Relaxed structures: N2SI2

Sheets with different numbers of layers were taken from layered N2SI2, stacked as in the bulk. Each sheet stands free in vacuum, and its atoms and in-plane lattice relaxed.

N2SI2 (P21/c), relaxed in rev-vdW-DF2 (VASP):
{"group": "P2_1/c", "cell": {"a": 5.61, "b": 12.33, "c": 8.062, "beta": 101.73}, "sites": [["I", "4e", 0.1194, 0.0812, 0.3114], ["I", "4e", 0.3518, 0.6937, 0.9008], ["N", "4e", 0.0437, 0.6099, 0.7474], ["N", "4e", 0.263, 0.2364, 0.4115], ["S", "4e", 0.1941, 0.1431, 0.8759]]}

A sheet of N2SI2 (P21/c), 1 layer, relaxed in r2SCAN+D3(BJ) (VASP):
20
Lattice="12.679 0 0 0 12.6796 0 0 0 13.4227" pbc="T T F"
S 1.915 0.299 6.724
N 3.372 0.774 6.723
I 8.739 1.096 6.699
I 3.94 3.331 6.724
N 9.307 3.653 6.699
S 10.764 4.129 6.698
I 7.457 4.613 6.709
N 4.9 5.181 6.723
N 11.239 5.586 6.699
I 1.117 6.154 6.713
S 4.424 6.638 6.724
N 2.967 7.114 6.723
I 10.28 7.436 6.699
I 2.399 9.671 6.724
N 9.712 9.993 6.699
S 8.255 10.468 6.698
I 11.562 10.953 6.709
N 1.44 11.521 6.723
N 7.779 11.925 6.699
I 5.222 12.494 6.713

A sheet of N2SI2 (P21/c), 1 layer, relaxed in rev-vdW-DF2 (VASP):
20
Lattice="12.5129 0 0 0 12.5067 0 0 0 13.4227" pbc="T T F"
S 1.836 0.35 6.727
N 3.317 0.795 6.725
I 8.641 1.145 6.696
I 3.872 3.222 6.727
N 9.195 3.571 6.698
S 10.677 4.017 6.696
I 7.296 4.57 6.711
N 4.868 5.123 6.726
N 11.125 5.498 6.697
I 1.039 6.051 6.712
S 4.421 6.603 6.727
N 2.939 7.049 6.725
I 10.128 7.398 6.696
I 2.385 9.476 6.727
N 9.574 9.825 6.698
S 8.092 10.27 6.696
I 11.474 10.823 6.711
N 1.388 11.376 6.726
N 7.644 11.751 6.697
I 5.217 12.304 6.712

A sheet of N2SI2 (P21/c), 2 layers, relaxed in r2SCAN+D3(BJ) (VASP):
40
Lattice="12.5577 0 0 0 12.6867 0 0 0 17.0206" pbc="T T F"
S 1.87 0.27 6.491
N 3.32 0.762 6.478
I 3.868 3.31 6.497
N 4.854 5.147 6.513
S 4.409 6.613 6.491
N 2.959 7.106 6.478
I 2.411 9.653 6.497
N 1.424 11.49 6.513
I 7.378 4.575 6.673
I 1.105 6.165 6.665
I 11.458 10.918 6.673
I 5.174 12.509 6.665
N 9.236 3.635 6.819
N 9.6 9.978 6.819
I 8.68 1.079 6.853
S 10.686 4.12 6.896
N 11.141 5.586 6.892
I 10.156 7.422 6.853
S 8.15 10.464 6.896
N 7.695 11.929 6.892
N 1.416 3.274 10.128
S 1.871 4.739 10.124
N 4.862 9.617 10.128
S 4.408 11.082 10.124
I 2.402 1.437 10.168
N 3.322 5.225 10.202
I 3.877 7.78 10.168
N 2.957 11.568 10.202
I 5.179 4.284 10.347
I 1.1 10.628 10.347
I 11.453 2.694 10.355
I 7.384 9.037 10.355
N 9.599 1.754 10.542
S 8.149 2.246 10.53
N 7.703 3.713 10.508
I 8.69 5.55 10.524
N 9.238 8.097 10.542
S 10.688 8.59 10.53
N 11.133 10.056 10.508
I 10.147 11.893 10.524

A sheet of N2SI2 (P21/c), 2 layers, relaxed in rev-vdW-DF2 (VASP):
40
Lattice="12.4016 0 0 0 12.4579 0 0 0 17.0206" pbc="T T F"
S 1.791 0.345 6.526
N 3.273 0.787 6.46
I 3.816 3.187 6.506
S 4.409 6.574 6.526
N 2.928 7.016 6.46
I 2.385 9.416 6.506
N 4.835 5.087 6.56
N 1.366 11.316 6.56
I 7.223 4.53 6.718
I 1.027 6.019 6.669
I 11.38 10.759 6.718
I 5.173 12.248 6.669
I 8.578 1.127 6.889
N 9.127 3.531 6.868
S 10.61 3.968 6.929
N 11.043 5.455 6.908
I 10.025 7.356 6.889
N 9.475 9.76 6.868
S 7.992 10.197 6.929
N 7.56 11.684 6.908
I 2.377 1.343 10.132
N 1.359 3.245 10.113
S 1.791 4.732 10.092
I 3.824 7.572 10.132
N 4.842 9.474 10.113
S 4.409 10.961 10.092
N 3.274 5.169 10.153
N 2.927 11.398 10.153
I 5.179 4.17 10.303
I 1.022 10.399 10.303
I 11.374 2.68 10.352
I 7.228 8.909 10.352
S 7.992 2.126 10.495
N 7.566 3.613 10.46
I 8.586 5.513 10.515
S 10.61 8.355 10.495
N 11.036 9.842 10.46
I 10.017 11.742 10.515
N 9.474 1.683 10.561
N 9.129 7.912 10.561
